Relaxed surfaces of AgAsNa2 (Cmme)

Miller indices refer to the conventional cell with roughly a = 9.2 Å, b = 5.5 Å, c = 7.2 Å. A slab's termination, or an adsorbate's site, needn't be the most stable one. Unless it was free, the lattice is the bulk crystal's, which may come from another functional.

A (100) slab (6 Ag, 6 As and 12 Na atoms), relaxed in r2SCAN+rVV10:
24
Lattice="5.6305 0 0 0 7.2661 0 0 0 26.753" pbc="T T F"
Na 1.408 2.647 7.743
Na 4.223 4.62 7.743
Ag 0 0 8.384
Ag 2.815 0 8.384
As 4.223 2.016 8.892
As 1.408 5.25 8.892
Na 1.408 1.207 10.613
Na 4.223 6.059 10.613
Na 4.223 2.567 11.8
Na 1.408 4.699 11.8
Ag 0 0 13.376
Ag 2.815 0 13.376
As 1.408 2.112 13.376
As 4.223 5.154 13.376
Na 4.223 2.567 14.953
Na 1.408 4.699 14.953
Na 1.408 1.207 16.14
Na 4.223 6.059 16.14
As 4.223 2.016 17.861
As 1.408 5.25 17.861
Ag 0 0 18.369
Ag 2.815 0 18.369
Na 1.408 2.647 19.01
Na 4.223 4.62 19.01
